Relaxed point defects in La3Mo2N6 (I4/mmm)

Each is one defect in a periodic cell, named by the atoms that it adds and removes. Nearby atoms may have rearranged, and its site needn't be the most stable one. Unless it was free, the lattice is the bulk crystal's, which may come from another functional.

One interstitial H atom (HLa6Mo4N12), relaxed in r2SCAN with the lattice free:
23
Lattice="3.999 3.999 0 4.002 -4.002 0 -10.005 10.005 -10.0324" pbc="T T T"
La -6.018 9.986 -10.031
H -8.019 11.987 -10.031
La -6.019 13.987 -10.031
N -4.017 5.963 -8.268
N -6.038 7.985 -8.268
N -1.995 7.985 -8.268
N -4.016 10.007 -8.268
Mo -4.017 7.985 -8.097
Mo -0.016 7.984 -7.971
La -2.016 5.984 -6.366
La -2.017 9.985 -6.423
N -4.017 7.985 -6.103
N -0.016 7.984 -6.074
N 1.985 5.983 -3.956
N 1.986 1.982 -3.926
La -0.015 3.983 -3.664
La 3.986 3.982 -3.607
Mo 1.985 5.983 -2.058
Mo 1.986 1.982 -1.933
N 1.986 -0.04 -1.762
N -0.036 1.982 -1.762
N 4.008 1.982 -1.762
N 1.987 4.004 -1.762
